Relaxed structures from a DFT study of cyclo[C(C)CCHCHCH] adsorbed on Ir(111)

They can include metastable forms and reference structures, such as a clean host or a free molecule. Learned potentials proposed many of the starting structures, and made any amorphous part.

A slab (C6H3Ir96), relaxed in rev-vdW-DF2 with the first 64 atoms held:
105
Lattice="10.9144 0 0 -5.4572 9.4522 0 0 0 27.5" pbc="T T F"
Ir 1.364 0.788 6
Ir 4.093 0.788 6
Ir 6.822 0.788 6
Ir 9.55 0.788 6
Ir 0 3.151 6
Ir 2.729 3.151 6
Ir 5.457 3.151 6
Ir 8.186 3.151 6
Ir -1.364 5.514 6
Ir 1.364 5.514 6
Ir 4.093 5.514 6
Ir 6.822 5.514 6
Ir -2.729 7.877 6
Ir 0 7.877 6
Ir 2.729 7.877 6
Ir 5.457 7.877 6
Ir 0 0 8.228
Ir 2.729 0 8.228
Ir 5.457 0 8.228
Ir 8.186 0 8.228
Ir -1.364 2.363 8.228
Ir 1.364 2.363 8.228
Ir 4.093 2.363 8.228
Ir 6.822 2.363 8.228
Ir -2.729 4.726 8.228
Ir 0 4.726 8.228
Ir 2.729 4.726 8.228
Ir 5.457 4.726 8.228
Ir -4.093 7.089 8.228
Ir -1.364 7.089 8.228
Ir 1.364 7.089 8.228
Ir 4.093 7.089 8.228
Ir 0 1.575 10.456
Ir 2.729 1.575 10.456
Ir 5.457 1.575 10.456
Ir 8.186 1.575 10.456
Ir -1.364 3.938 10.456
Ir 1.364 3.938 10.456
Ir 4.093 3.938 10.456
Ir 6.822 3.938 10.456
Ir -2.729 6.301 10.456
Ir 0 6.301 10.456
Ir 2.729 6.301 10.456
Ir 5.457 6.301 10.456
Ir -4.093 8.665 10.456
Ir -1.364 8.665 10.456
Ir 1.364 8.665 10.456
Ir 4.093 8.665 10.456
Ir 1.364 0.788 12.684
Ir 4.093 0.788 12.684
Ir 6.822 0.788 12.684
Ir 9.55 0.788 12.684
Ir 0 3.151 12.684
Ir 2.729 3.151 12.684
Ir 5.457 3.151 12.684
Ir 8.186 3.151 12.684
Ir -1.364 5.514 12.684
Ir 1.364 5.514 12.684
Ir 4.093 5.514 12.684
Ir 6.822 5.514 12.684
Ir -2.729 7.877 12.684
Ir 0 7.877 12.684
Ir 2.729 7.877 12.684
Ir 5.457 7.877 12.684
Ir 5.467 0.004 14.908
Ir 1.367 2.361 14.897
Ir 4.108 2.356 14.911
Ir 6.814 2.357 14.92
Ir 9.541 2.362 14.893
Ir -2.717 4.734 14.917
Ir -0.003 4.726 14.884
Ir 2.734 4.722 14.903
Ir 5.469 4.722 14.896
Ir -4.071 7.083 14.911
Ir -1.359 7.079 14.872
Ir 1.359 7.089 14.913
Ir 4.096 7.084 14.904
Ir -2.721 9.447 14.898
Ir 2.717 9.445 14.901
Ir 5.454 9.444 14.896
Ir 0.008 1.566 17.078
Ir 2.711 1.59 17.07
Ir 8.213 1.575 17.07
Ir -1.35 3.884 17.077
Ir 1.369 3.925 17.088
Ir 4.111 3.939 17.081
Ir 6.838 3.952 17.088
Ir 0.081 6.231 17.143
Ir 2.762 6.272 17.089
Ir 5.482 6.291 17.087
Ir -4.127 8.678 17.071
Ir -1.398 8.716 17.061
Ir 4.097 8.662 17.085
Ir 5.453 1.611 17.217
Ir -2.743 6.284 17.238
Ir 1.436 8.624 17.192
C -1.256 7.067 18.372
C 0.253 9.019 18.758
C -0.948 8.251 19.161
C 5.573 0.9 19.358
H 6.451 1.454 19.7
C -1.704 9.082 20.09
C 4.369 0.851 20.191
H -2.631 8.775 20.57
H 4.022 1.682 20.805

A slab (C6H3Ir96), relaxed in rev-vdW-DF2 with the first 64 atoms held:
105
Lattice="10.9144 0 0 -5.4572 9.4522 0 0 0 27.5" pbc="T T F"
Ir 1.364 0.788 6
Ir 4.093 0.788 6
Ir 6.822 0.788 6
Ir 9.55 0.788 6
Ir 0 3.151 6
Ir 2.729 3.151 6
Ir 5.457 3.151 6
Ir 8.186 3.151 6
Ir -1.364 5.514 6
Ir 1.364 5.514 6
Ir 4.093 5.514 6
Ir 6.822 5.514 6
Ir -2.729 7.877 6
Ir 0 7.877 6
Ir 2.729 7.877 6
Ir 5.457 7.877 6
Ir 0 0 8.228
Ir 2.729 0 8.228
Ir 5.457 0 8.228
Ir 8.186 0 8.228
Ir -1.364 2.363 8.228
Ir 1.364 2.363 8.228
Ir 4.093 2.363 8.228
Ir 6.822 2.363 8.228
Ir -2.729 4.726 8.228
Ir 0 4.726 8.228
Ir 2.729 4.726 8.228
Ir 5.457 4.726 8.228
Ir -4.093 7.089 8.228
Ir -1.364 7.089 8.228
Ir 1.364 7.089 8.228
Ir 4.093 7.089 8.228
Ir 0 1.575 10.456
Ir 2.729 1.575 10.456
Ir 5.457 1.575 10.456
Ir 8.186 1.575 10.456
Ir -1.364 3.938 10.456
Ir 1.364 3.938 10.456
Ir 4.093 3.938 10.456
Ir 6.822 3.938 10.456
Ir -2.729 6.301 10.456
Ir 0 6.301 10.456
Ir 2.729 6.301 10.456
Ir 5.457 6.301 10.456
Ir -4.093 8.665 10.456
Ir -1.364 8.665 10.456
Ir 1.364 8.665 10.456
Ir 4.093 8.665 10.456
Ir 1.364 0.788 12.684
Ir 4.093 0.788 12.684
Ir 6.822 0.788 12.684
Ir 9.55 0.788 12.684
Ir 0 3.151 12.684
Ir 2.729 3.151 12.684
Ir 5.457 3.151 12.684
Ir 8.186 3.151 12.684
Ir -1.364 5.514 12.684
Ir 1.364 5.514 12.684
Ir 4.093 5.514 12.684
Ir 6.822 5.514 12.684
Ir -2.729 7.877 12.684
Ir 0 7.877 12.684
Ir 2.729 7.877 12.684
Ir 5.457 7.877 12.684
Ir 1.365 2.357 14.9
Ir 4.101 2.365 14.897
Ir 6.819 2.362 14.905
Ir 9.546 2.362 14.895
Ir -2.729 4.726 14.884
Ir 0 4.728 14.897
Ir 2.739 4.736 14.892
Ir 5.467 4.736 14.903
Ir -4.087 7.077 14.886
Ir -1.362 7.091 14.908
Ir 1.37 7.098 14.905
Ir 4.112 7.095 14.928
Ir -2.723 9.45 14.9
Ir -0.01 9.443 14.911
Ir 2.737 9.444 14.926
Ir 5.443 9.445 14.903
Ir -0.002 1.617 17.071
Ir 2.741 1.624 17.077
Ir 5.453 1.569 17.082
Ir 8.187 1.592 17.083
Ir -1.368 3.948 17.079
Ir 1.383 3.935 17.079
Ir 4.114 3.949 17.074
Ir 6.836 3.944 17.075
Ir 0.061 6.272 17.087
Ir 2.717 6.289 17.079
Ir -4.103 8.731 17.065
Ir 1.346 8.667 17.091
Ir -2.659 6.263 17.162
Ir 5.467 6.268 17.186
Ir 4.067 8.711 17.207
Ir -1.334 8.669 17.259
C -2.757 7.802 18.433
C 5.682 7.497 18.754
C -3.962 8.155 19.164
C 4.595 8.278 19.353
H 3.677 7.794 19.694
C -4.313 9.225 20.09
C 5.237 9.302 20.185
H 1.871 0.423 20.574
H 10.145 0.567 20.795
